Relaxed structures: F-43m GaP(111)B on P41212 TeO2(110)

8 cells of GaP(111)B on 2 of TeO2(110), with [10-1] along [001]; the film is strained by +1.5% and −1.1% in the plane and +0.0% along its normal. The learned potential PET-MAD placed the film on the substrate, for up to three pairs of terminations. DFT then relaxed up to 6 Å on each side of the interface, with the rest of the substrate held and the rest of the film rigid, and the same atoms of each slab alone.

The strained slab of F-43m GaP(111)B alone (64 Ga and 64 P atoms), relaxed in r2SCAN+rVV10:
128
Lattice="0 7.6001 0 -13.5083 0 0 0 0 38.4" pbc="T T F"
P -8.141 1.31 6.88
P -1.388 1.455 6.88
P -4.676 3.283 6.898
P -1.388 5.11 6.88
P -8.141 5.255 6.881
P -11.431 7.083 6.899
Ga -12.876 0.984 7.877
Ga -6.12 1.781 7.877
Ga -8.751 3.283 7.873
Ga -2.504 3.283 7.897
Ga -6.12 4.784 7.877
Ga -12.876 5.581 7.877
Ga -9.259 7.083 7.897
Ga -1.998 7.082 7.872
P -5.865 1.345 10.179
P -12.619 1.419 10.179
P -9.291 3.283 10.17
P -2.508 3.283 10.232
P -12.62 5.146 10.179
P -5.865 5.22 10.179
P -9.263 7.082 10.231
P -2.538 7.082 10.169
Ga -10.394 1.371 10.973
Ga -3.64 1.394 10.973
Ga -7.021 3.282 10.953
Ga -0.294 3.282 10.977
Ga -10.395 5.194 10.973
Ga -3.641 5.171 10.973
Ga -7.048 7.082 10.977
Ga -0.268 7.083 10.953
P -10.415 1.382 13.327
P -3.661 1.382 13.327
P -7.038 3.282 13.327
P -0.284 3.282 13.327
P -10.415 5.182 13.327
P -3.661 5.182 13.327
P -7.038 7.082 13.327
P -0.284 7.082 13.327
Ga -8.177 1.383 14.109
Ga -1.423 1.383 14.109
Ga -11.554 3.283 14.109
Ga -4.8 3.283 14.109
Ga -8.177 5.183 14.109
Ga -1.423 5.183 14.109
Ga -11.554 7.083 14.109
Ga -4.8 7.083 14.109
P -8.164 1.382 16.464
P -1.409 1.382 16.464
P -11.541 3.282 16.464
P -4.787 3.282 16.464
P -8.164 5.182 16.464
P -1.409 5.182 16.464
P -11.541 7.082 16.464
P -4.787 7.082 16.464
Ga -12.68 1.383 17.246
Ga -5.926 1.383 17.246
Ga -9.303 3.283 17.246
Ga -2.549 3.283 17.246
Ga -12.68 5.183 17.246
Ga -5.926 5.183 17.246
Ga -9.303 7.083 17.246
Ga -2.549 7.083 17.246
P -12.666 1.382 19.601
P -5.912 1.382 19.601
P -9.289 3.282 19.601
P -2.535 3.282 19.601
P -12.666 5.182 19.601
P -5.912 5.182 19.601
P -9.289 7.082 19.601
P -2.535 7.082 19.601
Ga -10.429 1.383 20.384
Ga -3.674 1.383 20.384
Ga -7.051 3.283 20.384
Ga -0.297 3.283 20.384
Ga -10.429 5.183 20.384
Ga -3.674 5.183 20.384
Ga -7.051 7.083 20.384
Ga -0.297 7.083 20.384
P -10.415 1.382 22.739
P -3.661 1.382 22.739
P -7.038 3.282 22.739
P -0.284 3.282 22.739
P -10.415 5.182 22.739
P -3.661 5.182 22.739
P -7.038 7.082 22.739
P -0.284 7.082 22.739
Ga -8.177 1.383 23.521
Ga -1.423 1.383 23.521
Ga -11.554 3.283 23.521
Ga -4.8 3.283 23.521
Ga -8.177 5.183 23.521
Ga -1.423 5.183 23.521
Ga -11.554 7.083 23.521
Ga -4.8 7.083 23.521
P -8.158 1.324 25.865
P -1.402 1.439 25.865
P -11.642 3.281 25.866
P -4.81 3.28 25.935
P -1.404 5.124 25.865
P -8.156 5.239 25.865
P -11.564 7.08 25.935
P -4.888 7.081 25.866
Ga -9.338 3.282 26.263
Ga -2.584 7.082 26.263
Ga -12.698 1.357 26.779
Ga -5.945 1.405 26.778
Ga -2.601 3.281 26.776
Ga -12.699 5.205 26.778
Ga -5.944 5.157 26.779
Ga -9.355 7.081 26.776
P -9.36 3.277 28.481
P -2.605 7.077 28.481
P -12.695 1.309 29.246
P -5.937 1.449 29.247
P -2.65 3.279 29.243
P -5.941 5.109 29.246
P -12.691 5.249 29.247
P -9.404 7.079 29.243
Ga -0.349 3.28 29.425
Ga -7.103 7.08 29.425
Ga -3.538 1.075 29.889
Ga -10.299 1.679 29.884
Ga -7.488 3.278 29.868
Ga -10.292 4.875 29.889
Ga -3.544 5.479 29.884
Ga -0.734 7.078 29.868
P -9.353 3.274 31.556
P -2.599 7.074 31.556
